Relaxed structures from a DFT study of the gas-phase protolysis GaF3 + HCOOH → Ga(HCOO)F2 + HF

They can include metastable forms and fragments. Learned potentials proposed many of the starting structures.

A free molecule (1 C, 2 F, 1 Ga, 1 H and 2 O atoms, singlet), relaxed in ωB97X-D3(BJ):
7
pbc="F F F"
Ga 0.709 0.419 0.642
F 2.377 -0.041 0.484
F 0.204 1.562 1.849
O -0.572 -1.059 0.331
C -0.856 -0.505 -0.774
H -1.604 -0.947 -1.451
O -0.258 0.571 -1.08

The reactants' complex (1 C, 3 F, 1 Ga, 2 H and 2 O atoms, singlet), relaxed in ωB97X-D3(BJ):
9
pbc="F F F"
Ga -0.472 -1.269 0.474
F -1.575 -2.118 -0.575
F -1.21 0.221 1.212
F 0.581 -2.117 1.573
O 0.723 -0.265 -0.728
C 0.807 0.972 -0.81
H 1.52 1.415 -1.524
O 0.13 1.826 -0.128
H -0.504 1.335 0.506
